Relaxed structures: R-3m Bi3Se4(0001) on Fm-3m Ag(111)

4 cells of Bi3Se4(0001) on 9 of Ag(111), with [2-1-10] along [10-1]; the film is strained by +0.1% and +0.1% in the plane and −0.1% along its normal. The learned potential PET-MAD placed the film on the substrate, for up to three pairs of terminations. DFT then relaxed up to 6 Å on each side of the interface, with the rest of the substrate held and the rest of the film rigid, and the same atoms of each slab alone.

The interface (45 Ag, 12 Bi and 16 Se atoms), relaxed in r2SCAN+rVV10:
73
Lattice="8.6606 0 0 -4.3303 7.5003 0 0 0 35.84" pbc="T T F"
Ag 0.001 1.666 6.977
Ag 2.888 1.666 6.977
Ag 5.775 1.666 6.977
Ag -1.442 4.166 6.977
Ag 1.445 4.166 6.977
Ag 4.332 4.166 6.977
Ag -2.886 6.666 6.977
Ag 0.001 6.666 6.977
Ag 2.888 6.666 6.977
Ag 1.445 2.496 9.336
Ag 4.332 2.496 9.336
Ag 7.218 2.496 9.336
Ag 0.001 4.996 9.336
Ag 2.888 4.996 9.336
Ag 5.775 4.996 9.336
Ag -1.442 7.497 9.336
Ag 1.445 7.497 9.336
Ag 4.332 7.497 9.336
Ag 1.443 0.833 11.685
Ag 4.33 0.833 11.685
Ag 7.217 0.833 11.685
Ag 0 3.334 11.685
Ag 2.887 3.334 11.685
Ag 5.774 3.334 11.685
Ag -1.443 5.834 11.685
Ag 1.443 5.834 11.685
Ag 4.33 5.834 11.685
Ag 0.018 1.659 14.018
Ag 2.91 1.651 14.021
Ag 5.793 1.651 14.018
Ag -1.423 4.153 14.014
Ag 1.458 4.157 14.009
Ag 4.351 4.151 14.023
Ag -2.858 6.645 14.028
Ag 2.897 6.649 14.019
Ag 0.02 6.651 14.012
Ag 1.457 2.475 16.35
Ag 0.018 4.983 16.346
Ag -4.314 7.483 16.328
Ag -1.414 2.468 16.355
Ag 4.353 2.482 16.359
Ag -2.88 4.988 16.373
Ag 2.908 4.987 16.363
Ag -1.44 7.492 16.363
Ag 1.476 7.484 16.361
Se 2.093 3.633 18.843
Se 6.399 3.637 18.804
Se -0.083 7.404 18.808
Se 4.277 7.385 18.976
Bi 0.025 2.347 20.343
Bi 4.341 2.333 20.266
Bi -2.127 6.073 20.332
Bi 2.181 6.073 20.338
Se 2.147 1.099 22.222
Se 6.473 1.101 22.23
Se 4.313 4.857 22.222
Se -0.02 4.859 22.253
Bi 2.189 3.579 23.852
Bi 6.519 3.579 23.852
Bi 0.024 7.329 23.852
Bi 4.354 7.329 23.852
Se 0.023 2.329 25.481
Se 4.353 2.329 25.481
Se -2.142 6.079 25.481
Se 2.188 6.079 25.481
Bi 2.189 1.079 27.464
Bi 6.52 1.079 27.464
Bi 0.024 4.83 27.464
Bi 4.354 4.83 27.464
Se 2.187 3.578 28.855
Se 6.517 3.578 28.855
Se 0.022 7.328 28.855
Se 4.352 7.328 28.855

The strained slab of R-3m Bi3Se4(0001) alone (12 Bi and 16 Se atoms), relaxed in r2SCAN+rVV10:
28
Lattice="8.6606 0 0 -4.3303 7.5003 0 0 0 23.04" pbc="T T F"
Se 2.067 3.638 6.577
Se 6.397 3.638 6.577
Se -0.098 7.388 6.577
Se 4.232 7.388 6.577
Bi -0.011 2.337 7.96
Bi 4.32 2.337 7.96
Bi -2.176 6.087 7.96
Bi 2.155 6.087 7.96
Se 2.071 1.135 9.909
Se 6.401 1.135 9.909
Se -0.094 4.885 9.909
Se 4.236 4.885 9.909
Bi 2.139 3.596 11.518
Bi 6.469 3.596 11.518
Bi -0.026 7.347 11.518
Bi 4.304 7.347 11.518
Se -0.028 2.346 13.148
Se 4.303 2.346 13.148
Se -2.193 6.096 13.148
Se 2.137 6.096 13.148
Bi 2.139 1.097 15.13
Bi 6.469 1.097 15.13
Bi -0.026 4.847 15.13
Bi 4.304 4.847 15.13
Se 2.136 3.596 16.521
Se 6.467 3.596 16.521
Se -0.029 7.346 16.521
Se 4.301 7.346 16.521
